Relaxed point defects in BaHgGeSe4 (Ama2)

Each is one defect in a periodic cell, named by the atoms that it adds and removes. Nearby atoms may have rearranged, and its site needn't be the most stable one. Unless it was free, the lattice is the bulk crystal's, which may come from another functional.

One Se vacancy (Ba8Ge8Hg8Se31, charge +2), relaxed in r2SCAN+rVV10:
55
Lattice="0 -11.0501 -6.7329 0 11.0501 -6.7329 11.2489 0 -6.7329" pbc="T T T"
Hg 8.452 -2.003 -17.222
Se 10.116 2.507 -15.523
Se 8.438 -4.861 -15.176
Se 6.449 2.637 -15.174
Se 8.388 -1.132 -14.831
Hg 8.348 -7.377 -13.937
Hg 8.684 3.893 -13.813
Ge 8.429 -3.174 -13.574
Ge 8.365 7.935 -13.583
Ba 11.179 -0.052 -13.488
Ba 5.597 -0.198 -13.39
Se 10.324 -3.033 -12.152
Se 10.28 8.005 -12.178
Se 6.573 -3.052 -12.112
Se 4.93 2.926 -12.14
Se 6.501 8.059 -12.131
Se 2.659 -0.636 -11.827
Se 8.418 0.69 -11.837
Se 8.305 -10.387 -11.717
Se 8.318 -6.601 -11.478
Se 2.741 -4.399 -11.521
Se 8.438 4.47 -11.364
Hg 8.501 -1.822 -10.547
Hg 3.44 1.66 -10.499
Ge 2.708 -2.376 -10.252
Ge 8.243 -8.622 -10.246
Ge 8.407 2.356 -10.225
Ba 5.525 -5.445 -10.124
Ba 5.59 5.559 -10.065
Ba 0.054 -5.593 -10.03
Ba 11.132 -5.464 -10.025
Se 4.698 -2.366 -8.938
Se 4.669 8.526 -8.853
Se 6.492 2.488 -8.822
Se 10.278 2.473 -8.755
Se 0.9 8.542 -8.768
Se 0.934 -2.62 -8.72
Se 8.328 -4.795 -8.464
Se 2.734 4.82 -8.518
Se 2.838 -10.002 -8.169
Se 2.927 -6.132 -8.206
Se 8.348 -1.073 -8.097
Se 2.707 1.105 -8.143
Ge 3.984 -8.041 -7.597
Hg 2.879 7.366 -7.219
Hg 3.087 -3.239 -7.034
Ge 2.751 3.16 -6.893
Ba 11.137 -0.039 -6.751
Ba 5.565 0.03 -6.704
Se 0.866 2.972 -5.464
Se 4.625 3.033 -5.437
Se 2.749 -0.777 -5.142
Se 2.735 -4.47 -4.807
Hg 2.729 1.766 -3.915
Ge 2.749 -2.454 -3.51

One Se vacancy (Ba8Ge8Hg8Se31, charge -2), loosely relaxed in r2SCAN+rVV10:
55
Lattice="0 -11.0501 -6.7329 0 11.0501 -6.7329 11.2489 0 -6.7329" pbc="T T T"
Hg 8.531 -1.863 -17.243
Ge 8.487 2.426 -16.931
Se 6.591 2.522 -15.496
Se 10.351 2.582 -15.461
Se 8.454 -4.824 -15.165
Se 8.451 -1.064 -14.809
Hg 8.402 3.682 -13.856
Hg 8.476 -7.389 -13.847
Ge 8.456 -3.126 -13.574
Ge 8.419 7.928 -13.586
Ba 5.565 -0.048 -13.489
Se 6.55 -3.01 -12.153
Se 10.33 8.034 -12.168
Se 10.303 -2.971 -12.092
Se 0.933 2.973 -12.084
Se 4.69 2.977 -12.084
Se 6.58 8.088 -12.097
Se 2.806 -0.788 -11.856
Se 8.496 -10.328 -11.783
Se 8.365 0.724 -11.789
Se 2.804 -4.476 -11.519
Se 8.494 -6.559 -11.422
Se 8.378 4.494 -11.425
Hg 8.365 -1.849 -10.51
Hg 2.812 1.654 -10.528
Ge 2.804 -2.507 -10.259
Ge 8.38 2.427 -10.203
Ba 0.062 -5.561 -10.11
Ba 5.553 -5.559 -10.121
Ba 0.089 5.61 -9.99
Ba 5.553 5.63 -9.998
Se 4.877 8.78 -9.075
Se 0.915 -2.531 -8.793
Se 4.702 -2.522 -8.803
Se 10.278 2.514 -8.77
Se 6.521 2.59 -8.726
Se 8.425 -4.818 -8.45
Se 2.811 -6.235 -8.385
Se 2.812 -9.941 -8.119
Se 8.41 -1.053 -8.076
Se 2.797 1.033 -8.079
Hg 2.902 6.436 -7.808
Hg 2.816 -3.648 -7.162
Ge 2.754 3.359 -7.048
Ge 2.812 -7.935 -6.802
Ba 0.051 11.003 -6.76
Ba 0.023 0.041 -6.675
Ba 5.576 0.055 -6.664
Se 0.877 2.981 -5.386
Se 4.686 3.028 -5.442
Se 2.791 -0.69 -5.13
Se 2.816 -4.422 -4.707
Hg 2.813 1.896 -3.871
Ge 2.822 -2.33 -3.461
Se 0.817 -2.346 -2.25

One Se vacancy (Ba8Ge8Hg8Se31, charge +1, atomic moments summing to 0.7 μB), relaxed in r2SCAN+rVV10:
55
Lattice="0 -11.0501 -6.7329 0 11.0501 -6.7329 11.2489 0 -6.7329" pbc="T T T"
Hg 8.509 -1.886 -17.288
Ge 8.372 2.381 -16.977
Ba 11.155 5.571 -16.737
Se 10.257 2.528 -15.496
Se 6.343 2.614 -15.426
Se 8.429 -4.852 -15.212
Se 8.38 -1.105 -14.858
Hg 8.394 -7.379 -13.925
Hg 8.472 3.701 -13.892
Ge 8.411 -3.161 -13.619
Ge 8.37 7.91 -13.598
Ba 11.161 -0.037 -13.46
Ba 5.578 -0.095 -13.434
Se 6.532 -3.034 -12.181
Se 10.295 -3.042 -12.176
Se 10.299 7.991 -12.211
Se 6.525 8.058 -12.122
Se 4.813 2.965 -12.042
Se 8.478 -10.379 -11.835
Se 2.674 -0.612 -11.802
Se 8.38 0.675 -11.818
Se 8.419 -6.609 -11.485
Se 2.74 -4.388 -11.506
Se 8.407 4.438 -11.444
Hg 8.445 -1.883 -10.561
Hg 3.394 1.688 -10.384
Ge 2.715 -2.355 -10.241
Ge 8.388 2.371 -10.231
Ba 0.015 -5.569 -10.063
Ba 5.535 -5.455 -10.134
Ba 5.596 5.553 -10.052
Se 4.7 -2.357 -8.919
Se 6.51 2.501 -8.775
Se 10.287 2.481 -8.804
Se 0.899 8.517 -8.777
Se 4.667 8.537 -8.83
Se 0.932 -2.588 -8.718
Se 8.325 -4.838 -8.454
Se 2.754 4.794 -8.461
Se 2.811 -6.069 -8.232
Se 2.775 -9.911 -8.073
Se 8.36 -1.1 -8.125
Se 2.738 1.052 -8.034
Ge 4 -7.93 -7.568
Hg 2.879 7.368 -7.204
Hg 3.084 -3.349 -7.069
Ba 11.184 -0.057 -6.811
Ge 2.761 3.134 -6.83
Ba 5.618 0.023 -6.649
Se 0.871 2.963 -5.411
Se 4.625 3.005 -5.37
Se 2.759 -0.766 -5.126
Se 2.746 -4.467 -4.779
Hg 2.719 1.739 -3.838
Ge 2.759 -2.444 -3.506

One Se vacancy (Ba8Ge8Hg8Se31, charge -1, atomic moments summing to 0.7 μB), loosely relaxed in r2SCAN+rVV10:
55
Lattice="0 -11.0501 -6.7329 0 11.0501 -6.7329 11.2489 0 -6.7329" pbc="T T T"
Hg 8.496 -1.845 -17.257
Ge 8.45 2.416 -16.965
Se 6.567 2.531 -15.515
Se 10.331 2.561 -15.517
Se 8.442 -4.81 -15.175
Se 8.483 -1.05 -14.823
Hg 8.469 -7.38 -13.895
Hg 8.408 3.682 -13.897
Ge 8.461 -3.108 -13.587
Ge 8.409 7.943 -13.591
Ba 5.597 -0.047 -13.513
Se 6.566 -2.997 -12.155
Se 10.311 8.047 -12.167
Se 10.327 -2.964 -12.126
Se 0.927 2.959 -12.134
Se 4.696 2.961 -12.14
Se 6.552 8.09 -12.119
Se 2.809 -0.736 -11.864
Se 8.449 -10.331 -11.824
Se 8.417 0.72 -11.828
Se 8.432 -6.573 -11.463
Se 2.808 -4.44 -11.503
Se 8.434 4.479 -11.461
Hg 2.813 1.682 -10.564
Hg 8.396 -1.837 -10.525
Ge 2.81 -2.438 -10.263
Ge 8.418 2.415 -10.235
Ba 0.043 -5.512 -10.082
Ba 5.574 -5.511 -10.086
Ba 5.607 5.542 -10.102
Se 0.937 -2.482 -8.787
Se 4.687 -2.477 -8.792
Se 10.304 2.523 -8.79
Se 6.542 2.559 -8.779
Se 4.734 8.444 -8.785
Se 0.924 8.422 -8.747
Se 2.81 -6.224 -8.405
Se 8.426 -4.808 -8.449
Se 2.808 -9.957 -8.149
Se 8.384 -1.047 -8.09
Se 2.81 1.271 -8.064
Hg 2.833 6.393 -7.616
Hg 2.815 -3.648 -7.168
Ge 2.81 3.521 -6.946
Ge 2.81 -7.944 -6.84
Ba 0.073 0.068 -6.69
Ba 5.542 0.066 -6.683
Se 0.916 3.073 -5.411
Se 4.702 3.074 -5.415
Se 2.802 -0.714 -4.972
Se 2.809 -4.486 -4.725
Hg 2.806 1.959 -3.855
Ba 0.011 -5.506 -3.371
Ge 2.816 -2.456 -3.408
Ba 0.021 -0.047 -0.045

One Ba vacancy (Ba7Ge8Hg8Se32, charge -2), relaxed in r2SCAN+rVV10:
55
Lattice="0 -11.0501 -6.7329 0 11.0501 -6.7329 11.2489 0 -6.7329" pbc="T T T"
Hg 8.681 -1.78 -17.32
Ge 8.444 2.355 -16.985
Se 6.552 2.525 -15.54
Se 10.311 2.528 -15.505
Se 8.433 -4.868 -15.107
Se 8.405 -1.072 -14.853
Hg 8.667 -7.549 -13.871
Hg 8.436 3.704 -13.935
Ge 8.446 -3.111 -13.589
Ge 8.462 7.939 -13.59
Ba 5.503 0.013 -13.507
Se 6.545 -2.961 -12.153
Se 4.675 2.973 -12.154
Se 10.347 7.947 -12.165
Se 6.581 8.076 -12.152
Se 10.292 -2.958 -12.115
Se 8.586 -10.342 -11.868
Se 2.667 -0.71 -11.862
Se 8.358 0.718 -11.863
Se 8.44 -6.629 -11.488
Se 2.81 -4.421 -11.487
Se 8.416 4.463 -11.492
Hg 2.58 1.777 -10.589
Hg 8.293 -1.796 -10.458
Ge 8.41 2.407 -10.253
Ge 2.807 -2.357 -10.249
Ba 5.627 -5.525 -10.126
Ba 5.623 5.525 -10.097
Ba 11.233 5.481 -10.065
Ba 0.021 5.561 -10.065
Se 10.318 2.397 -8.859
Se 0.946 -2.537 -8.764
Se 4.705 -2.523 -8.814
Se 6.554 2.556 -8.782
Se 4.694 8.496 -8.782
Se 2.842 -6.242 -8.472
Se 8.413 -4.806 -8.477
Se 2.819 4.873 -8.361
Se 2.58 -9.992 -8.052
Se 8.674 -1.054 -8.052
Se 2.842 1.074 -8.12
Hg 2.832 -3.705 -7.2
Hg 2.577 7.551 -7.135
Ge 2.791 -7.937 -6.854
Ge 2.802 3.111 -6.854
Ba 5.748 -0.014 -6.777
Ba 0.002 -0.002 -6.698
Se 0.906 -7.956 -5.431
Se 0.966 2.949 -5.371
Se 4.71 2.964 -5.426
Se 2.894 -0.719 -5.126
Se 2.83 -4.463 -4.758
Hg 2.988 1.794 -3.72
Ge 2.839 -2.407 -3.519
Se 0.931 -2.404 -2.126

One Hg vacancy (Ba8Ge8Hg7Se32, charge -2), relaxed in r2SCAN+rVV10:
55
Lattice="0 -11.0501 -6.7329 0 11.0501 -6.7329 11.2489 0 -6.7329" pbc="T T T"
Hg 8.389 -1.846 -17.25
Ge 8.409 2.365 -16.958
Se 6.569 2.522 -15.467
Se 10.321 2.493 -15.544
Se 8.385 -4.829 -15.175
Se 8.399 -1.065 -14.806
Hg 8.401 -7.412 -13.889
Hg 8.495 3.632 -13.893
Ge 8.419 -3.129 -13.585
Ge 8.453 7.921 -13.585
Ba 0.085 0.036 -13.354
Ba 5.543 0.04 -13.349
Se 4.85 3.168 -12.422
Se 10.324 -3.018 -12.168
Se 6.552 8.037 -12.161
Se 6.564 -2.997 -12.104
Se 10.311 8.053 -12.109
Se 8.403 -10.369 -11.838
Se 8.474 0.681 -11.829
Se 2.813 -0.465 -11.571
Se 8.42 -6.617 -11.455
Se 2.811 -4.384 -11.474
Se 8.446 4.43 -11.458
Hg 8.488 -1.853 -10.516
Ge 2.812 -2.321 -10.244
Ge 8.466 2.368 -10.22
Ba 0.006 -5.543 -10.062
Ba 0.069 5.432 -10.146
Ba 5.553 5.433 -10.143
Ba 5.609 -5.545 -10.049
Se 0.926 -2.556 -8.785
Se 4.699 -2.553 -8.788
Se 6.561 2.501 -8.801
Se 0.921 8.514 -8.787
Se 4.707 8.518 -8.79
Se 10.314 2.522 -8.739
Se 2.799 -6.277 -8.534
Se 8.486 -4.83 -8.44
Se 2.81 4.822 -8.417
Se 2.81 1.127 -8.249
Se 2.814 -9.965 -8.111
Se 8.471 -1.066 -8.075
Hg 2.812 -3.809 -7.249
Hg 2.816 7.319 -7.207
Ge 2.81 3.013 -6.92
Ge 2.816 -7.911 -6.807
Ba 0.097 0.006 -6.784
Ba 5.527 0.009 -6.785
Se 0.808 -7.914 -5.645
Se 0.933 3.007 -5.424
Se 4.695 3.016 -5.432
Se 2.813 -0.686 -5.059
Se 2.812 -4.426 -4.759
Hg 2.821 1.93 -3.784
Ge 2.813 -2.385 -3.49

One Hg vacancy (Ba8Ge8Hg7Se32, charge -1, atomic moments summing to 0.6 μB), relaxed in r2SCAN+rVV10:
55
Lattice="0 -11.0501 -6.7329 0 11.0501 -6.7329 11.2489 0 -6.7329" pbc="T T T"
Hg 8.389 -1.856 -17.252
Ge 8.417 2.37 -16.959
Ba 11.245 -5.536 -16.808
Se 6.564 2.518 -15.478
Se 10.326 2.5 -15.543
Se 8.396 -4.832 -15.176
Se 8.395 -1.071 -14.813
Hg 8.404 -7.402 -13.898
Hg 8.494 3.642 -13.9
Ge 8.416 -3.131 -13.587
Ge 8.455 7.918 -13.586
Ba 0.069 0.014 -13.368
Ba 5.557 0.02 -13.361
Se 4.82 3.137 -12.385
Se 10.32 -3.021 -12.17
Se 6.555 8.036 -12.162
Se 6.559 -2.999 -12.111
Se 10.316 8.05 -12.116
Se 8.417 -10.369 -11.827
Se 8.46 0.68 -11.821
Se 8.424 -6.62 -11.461
Se 2.811 -4.352 -11.481
Se 2.809 -0.397 -11.49
Se 8.443 4.428 -11.463
Hg 8.488 -1.862 -10.519
Ge 2.811 -2.312 -10.215
Ge 8.458 2.372 -10.222
Ba 5.621 -5.535 -10.064
Ba 0.041 5.462 -10.134
Ba 5.58 5.461 -10.132
Se 0.926 -2.556 -8.77
Se 4.699 -2.55 -8.775
Se 6.557 2.506 -8.798
Se 10.319 2.514 -8.752
Se 0.927 8.52 -8.797
Se 4.7 8.524 -8.8
Se 2.8 -6.27 -8.52
Se 8.476 -4.833 -8.441
Se 2.809 4.808 -8.447
Se 2.81 1.09 -8.23
Se 2.813 -9.982 -8.123
Se 8.473 -1.073 -8.081
Hg 2.814 -3.779 -7.225
Hg 2.816 7.336 -7.218
Ge 2.809 3.032 -6.927
Ge 2.819 -7.932 -6.837
Ba 0.043 -0.006 -6.768
Ba 5.58 -0.002 -6.768
Se 0.842 -7.943 -5.609
Se 4.69 3.007 -5.453
Se 0.936 2.995 -5.442
Se 2.812 -0.675 -5.077
Se 2.812 -4.439 -4.756
Hg 2.824 1.927 -3.794
Ge 2.813 -2.388 -3.51

One Ge vacancy (Ba8Ge7Hg8Se32, charge -4), loosely relaxed in r2SCAN+rVV10:
55
Lattice="0 -11.0501 -6.7329 0 11.0501 -6.7329 11.2489 0 -6.7329" pbc="T T T"
Hg 8.466 -1.848 -17.221
Ge 8.478 2.369 -16.911
Se 6.553 2.477 -15.496
Se 10.293 2.513 -15.396
Se 8.473 -4.85 -15.132
Se 8.45 -1.075 -14.769
Hg 8.57 -7.48 -13.804
Hg 8.342 3.582 -13.807
Ge 8.462 -3.146 -13.553
Ge 8.406 7.904 -13.553
Ba 0.129 -0.002 -13.451
Ba 5.49 0.001 -13.454
Se 6.56 -3.032 -12.127
Se 10.318 -3.025 -12.074
Se 0.937 3.013 -12.098
Se 4.689 3.027 -12.113
Se 6.554 8.028 -12.068
Se 10.311 8.015 -12.134
Se 8.5 -10.38 -11.787
Se 2.81 -0.728 -11.795
Se 8.364 0.67 -11.789
Se 2.807 -4.478 -11.498
Se 8.553 -6.608 -11.392
Se 8.307 4.443 -11.39
Hg 8.406 -1.845 -10.489
Ge 2.81 -2.425 -10.245
Hg 2.837 2.211 -10.221
Ge 8.387 2.367 -10.178
Ba 5.569 -5.671 -10.14
Ba 0.112 5.49 -9.928
Ba 5.505 5.492 -9.915
Se 0.903 -2.604 -8.813
Se 4.72 -2.599 -8.819
Se 10.326 2.468 -8.775
Se 0.924 8.544 -8.772
Se 4.7 8.548 -8.777
Se 6.583 2.521 -8.65
Se 2.806 -6.238 -8.354
Se 8.396 -4.847 -8.403
Se 2.802 4.667 -8.407
Se 2.808 -9.913 -8.224
Se 2.807 0.801 -8.175
Se 8.415 -1.075 -8.035
Hg 2.812 7.047 -7.334
Hg 2.814 -3.695 -7.2
Ge 2.806 -8.049 -6.851
Ba 0.117 0.036 -6.653
Ba 5.499 0.043 -6.653
Hg 2.814 2.988 -5.944
Se 5.277 3.077 -5.56
Se 0.349 3.049 -5.527
Se 2.809 -0.467 -4.825
Se 2.811 -4.376 -4.744
Ge 2.81 -2.32 -3.492
Ba 0.044 5.379 -3.408

One Ge vacancy (Ba8Ge7Hg8Se32, charge -3, atomic moments summing to 0.6 μB), loosely relaxed in r2SCAN+rVV10:
55
Lattice="0 -11.0501 -6.7329 0 11.0501 -6.7329 11.2489 0 -6.7329" pbc="T T T"
Hg 8.468 -1.87 -17.215
Ge 8.48 2.355 -16.92
Se 6.549 2.471 -15.52
Se 10.288 2.506 -15.392
Se 8.471 -4.861 -15.133
Se 8.447 -1.095 -14.767
Hg 8.595 -7.461 -13.826
Hg 8.325 3.604 -13.826
Ge 8.452 -3.162 -13.546
Ba 0.126 -0.004 -13.453
Ba 5.49 -0.003 -13.454
Ge 8.413 7.89 -13.55
Se 6.548 -3.033 -12.124
Se 10.308 -3.032 -12.067
Se 0.945 3.007 -12.074
Se 4.683 3.021 -12.087
Se 6.56 8.016 -12.065
Se 10.32 8.014 -12.133
Se 8.494 -10.391 -11.794
Se 8.374 0.66 -11.805
Se 2.809 -0.689 -11.742
Se 2.808 -4.459 -11.496
Se 8.544 -6.623 -11.4
Se 8.318 4.43 -11.396
Hg 8.397 -1.857 -10.483
Ge 2.81 -2.412 -10.226
Hg 2.835 2.202 -10.22
Ge 8.391 2.351 -10.191
Ba 5.575 -5.651 -10.13
Ba 0.078 5.484 -9.94
Ba 5.539 5.481 -9.917
Se 0.912 -2.606 -8.79
Se 4.711 -2.601 -8.794
Se 10.342 2.458 -8.812
Se 0.912 8.522 -8.776
Se 4.707 8.527 -8.782
Se 6.604 2.514 -8.635
Se 2.805 -6.261 -8.374
Se 8.399 -4.857 -8.408
Se 2.799 4.726 -8.385
Se 2.808 -9.911 -8.211
Se 2.808 0.829 -8.127
Se 8.411 -1.091 -8.031
Hg 2.811 7.173 -7.29
Hg 2.815 -3.739 -7.189
Ge 2.807 -8.047 -6.839
Ba 0.096 -0.012 -6.643
Ba 5.518 0.01 -6.627
Hg 2.806 3.067 -6.114
Se 0.378 3.056 -5.563
Se 5.248 3.108 -5.627
Se 2.804 -0.469 -4.826
Se 2.812 -4.384 -4.715
Ge 2.807 -2.317 -3.486
Ba 0.037 5.41 -3.39

One interstitial Se atom (Ba8Ge8Hg8Se33, charge -2), loosely relaxed in r2SCAN+rVV10:
57
Lattice="0 -11.0501 -6.7329 0 11.0501 -6.7329 11.2489 0 -6.7329" pbc="T T T"
Hg 8.942 -1.654 -17.385
Se 11.155 -0.145 -16.935
Ba 11.244 -5.54 -16.802
Ba 11.234 5.556 -16.77
Se 6.483 2.557 -15.538
Se 10.212 2.594 -15.509
Se 8.425 -4.885 -15.145
Se 8.336 -1.156 -14.817
Hg 8.358 -7.493 -13.871
Hg 8.514 3.813 -13.93
Ba 11.214 -0.012 -13.656
Ge 8.398 -3.162 -13.578
Ge 8.471 7.923 -13.607
Ba 5.687 0.044 -13.467
Ba 0.007 -0.044 -13.353
Se 10.508 7.779 -12.455
Se 10.331 -3.016 -12.178
Se 6.552 -2.992 -12.094
Se 4.632 2.921 -12.064
Se 8.263 -10.131 -12.012
Se 6.784 8.167 -11.957
Se 2.997 -0.818 -11.914
Se 8.491 0.704 -11.843
Se 8.437 -6.517 -11.48
Se 2.797 -4.478 -11.483
Se 8.436 4.466 -11.446
Hg 2.241 1.612 -10.589
Hg 8.489 -1.84 -10.538
Ge 8.335 -8.59 -10.264
Ge 2.945 -2.429 -10.226
Ge 8.447 2.389 -10.243
Ba 5.588 -5.554 -10.139
Ba 5.638 5.506 -10.114
Se 4.746 8.551 -8.859
Se 1.043 -2.552 -8.772
Se 4.813 -2.585 -8.816
Se 6.52 2.483 -8.847
Se 10.311 2.514 -8.779
Se 0.978 8.512 -8.769
Se 2.86 -6.357 -8.519
Se 8.302 -4.74 -8.538
Se 2.828 4.845 -8.428
Se 2.809 -10.05 -8.092
Se 8.453 -1.052 -8.091
Se 2.861 1.102 -8.13
Hg 2.63 -3.854 -7.181
Hg 2.924 7.431 -7.17
Ge 2.874 -7.984 -6.863
Ge 2.821 3.127 -6.864
Ba 5.569 -0.077 -6.765
Se 0.877 -7.943 -5.565
Se 4.689 2.936 -5.417
Se 0.917 2.977 -5.439
Se 2.756 -0.728 -5.129
Se 2.839 -4.505 -4.692
Hg 2.767 1.802 -3.802
Ge 2.82 -2.413 -3.526

One interstitial Se atom (Ba8Ge8Hg8Se33, charge -1, atomic moments summing to 0.6 μB), loosely relaxed in r2SCAN+rVV10:
57
Lattice="0 -11.0501 -6.7329 0 11.0501 -6.7329 11.2489 0 -6.7329" pbc="T T T"
Hg 8.807 -1.743 -17.34
Ge 8.397 2.45 -16.99
Se 11.204 -0.328 -16.793
Ba 11.22 5.563 -16.777
Se 6.507 2.533 -15.558
Se 10.238 2.625 -15.487
Se 8.404 -4.866 -15.169
Se 8.331 -1.157 -14.805
Hg 8.39 -7.44 -13.904
Hg 8.365 3.754 -13.926
Ge 8.38 -3.17 -13.573
Ba 11.201 0.011 -13.561
Ge 8.439 7.904 -13.618
Ba 5.675 0.046 -13.496
Ba 0.03 -0.077 -13.345
Se 10.434 7.81 -12.382
Se 10.315 -3.027 -12.187
Se 6.533 -3.007 -12.091
Se 4.65 2.954 -12.114
Se 6.696 8.128 -12.03
Se 8.355 -10.216 -11.933
Se 3.018 -0.78 -11.938
Se 8.452 0.694 -11.832
Se 8.429 -6.547 -11.492
Se 2.813 -4.486 -11.512
Se 8.433 4.443 -11.462
Hg 2.385 1.648 -10.555
Hg 8.478 -1.849 -10.545
Ge 2.97 -2.428 -10.31
Ge 8.435 2.379 -10.232
Ba 5.579 -5.577 -10.127
Ba 5.614 5.51 -10.145
Ba 11.226 5.507 -10.086
Se 1.043 -2.471 -8.89
Se 4.742 8.551 -8.869
Se 4.811 -2.562 -8.829
Se 6.525 2.498 -8.823
Se 10.311 2.498 -8.783
Se 0.975 8.521 -8.769
Se 2.785 -6.257 -8.459
Se 8.311 -4.791 -8.523
Se 2.827 4.822 -8.464
Se 2.794 -9.991 -8.105
Se 8.462 -1.074 -8.097
Se 2.86 1.08 -8.097
Hg 2.912 -3.706 -7.2
Hg 2.933 7.386 -7.214
Ge 2.838 -7.943 -6.85
Ge 2.83 3.131 -6.872
Ba 5.618 -0.032 -6.737
Se 0.882 -8.013 -5.482
Se 0.922 3.007 -5.452
Se 4.69 2.957 -5.413
Se 2.773 -0.712 -5.132
Se 2.787 -4.462 -4.735
Hg 2.747 1.813 -3.821
Ge 2.814 -2.396 -3.524

One interstitial Ba atom (Ba9Ge8Hg8Se32, charge +2), loosely relaxed in r2SCAN+rVV10:
57
Lattice="0 -11.0501 -6.7329 0 11.0501 -6.7329 11.2489 0 -6.7329" pbc="T T T"
Hg 8.612 -1.952 -17.269
Ge 8.495 2.444 -16.973
Se 6.575 2.633 -15.594
Se 10.337 2.539 -15.479
Se 8.409 -4.798 -15.147
Se 8.53 -1.064 -14.883
Ba 5.63 0 -13.967
Hg 8.881 -7.281 -13.878
Hg 8.45 3.689 -13.899
Ge 8.396 -3.071 -13.586
Ge 8.381 7.912 -13.59
Ba 11.241 11.012 -13.452
Se 10.343 7.998 -12.254
Se 10.363 -3.062 -12.214
Se 6.56 -2.811 -12.109
Se 4.696 2.806 -12.108
Se 6.583 8.014 -12.064
Se 8.54 -10.354 -11.761
Se 2.871 -0.699 -11.76
Se 8.386 0.7 -11.772
Se 8.479 -6.559 -11.478
Se 2.802 -4.478 -11.464
Se 8.459 4.477 -11.47
Hg 8.877 -2.023 -10.401
Hg 2.395 2.008 -10.409
Ge 2.8 -2.452 -10.207
Ba 5.636 -0.011 -10.178
Ge 8.458 2.45 -10.214
Ba 0.007 -5.531 -10.091
Ba 5.637 -5.436 -10.134
Ba 5.625 5.435 -10.139
Ba 0.01 5.518 -9.997
Se 0.841 -2.489 -8.855
Se 10.412 2.484 -8.855
Se 4.684 8.417 -8.864
Se 0.924 8.491 -8.729
Se 4.579 -2.591 -8.617
Se 6.676 2.589 -8.621
Se 8.41 -4.805 -8.468
Se 2.859 4.803 -8.462
Se 2.855 -6.246 -8.399
Se 2.728 -9.983 -8.152
Se 8.309 -1.057 -8.103
Se 2.945 1.054 -8.105
Hg 2.826 7.349 -7.161
Hg 2.343 -3.77 -7.136
Ge 2.884 3.133 -6.859
Ge 2.859 -7.981 -6.848
Ba 0.016 0.03 -6.716
Ba 5.617 -0.007 -6.224
Se 0.894 -8.001 -5.478
Se 0.92 3.049 -5.525
Se 4.68 3.032 -5.335
Se 2.703 -0.687 -5.001
Se 2.783 -4.487 -4.748
Hg 2.64 1.976 -3.794
Ge 2.758 -2.445 -3.499

One interstitial Hg atom (Ba8Ge8Hg9Se32, charge +2), loosely relaxed in r2SCAN+rVV10:
57
Lattice="0 -11.0501 -6.7329 0 11.0501 -6.7329 11.2489 0 -6.7329" pbc="T T T"
Ba 11.243 -0.002 -20.185
Hg 8.587 -1.887 -17.285
Ge 8.45 2.376 -16.967
Se 6.516 2.543 -15.597
Se 10.29 2.481 -15.477
Se 8.443 -4.943 -15.19
Se 8.483 -1.141 -14.86
Hg 8.351 3.579 -13.915
Hg 9.132 -7.314 -13.764
Ba 5.578 -0.007 -13.703
Ge 8.451 -3.198 -13.643
Ge 8.406 7.9 -13.546
Ba 11.191 0.025 -13.393
Se 10.41 -3.149 -12.26
Se 4.667 3.001 -12.184
Se 10.366 8.008 -12.212
Se 6.653 -2.976 -12.147
Se 6.578 8.032 -12.067
Se 2.818 -0.566 -11.871
Se 8.48 -10.36 -11.825
Se 8.183 0.524 -11.632
Se 8.442 -6.604 -11.452
Se 8.416 4.426 -11.512
Se 2.844 -4.352 -11.441
Hg 2.786 1.983 -10.493
Hg 8.765 -2.446 -10.338
Ge 2.891 -2.257 -10.315
Ge 8.335 2.421 -10.245
Ba 5.62 -5.475 -10.125
Ba 5.609 5.492 -10.107
Ba 0.037 5.475 -9.978
Hg 6.075 -0.082 -9.943
Se 4.89 -2.195 -9.002
Se 0.992 -2.366 -8.867
Se 6.402 2.374 -8.865
Se 10.304 2.455 -8.899
Se 4.703 8.51 -8.864
Se 0.933 8.506 -8.715
Se 2.811 -6.091 -8.421
Se 8.413 -4.843 -8.428
Se 2.851 4.848 -8.425
Se 2.728 -9.875 -8.137
Se 8.416 -1.14 -8.126
Se 2.821 1.097 -8.081
Hg 2.902 7.383 -7.173
Hg 2.144 -3.714 -7.044
Ge 2.789 -7.841 -6.873
Ge 2.809 3.145 -6.853
Ba 5.569 0.002 -6.392
Se 0.859 3.063 -5.485
Se 0.909 -7.978 -5.429
Se 4.638 3.039 -5.353
Se 2.695 -0.674 -5.037
Se 2.807 -4.437 -4.732
Hg 2.669 1.949 -3.817
Ge 2.757 -2.388 -3.478
Ba 0.014 5.55 -3.411
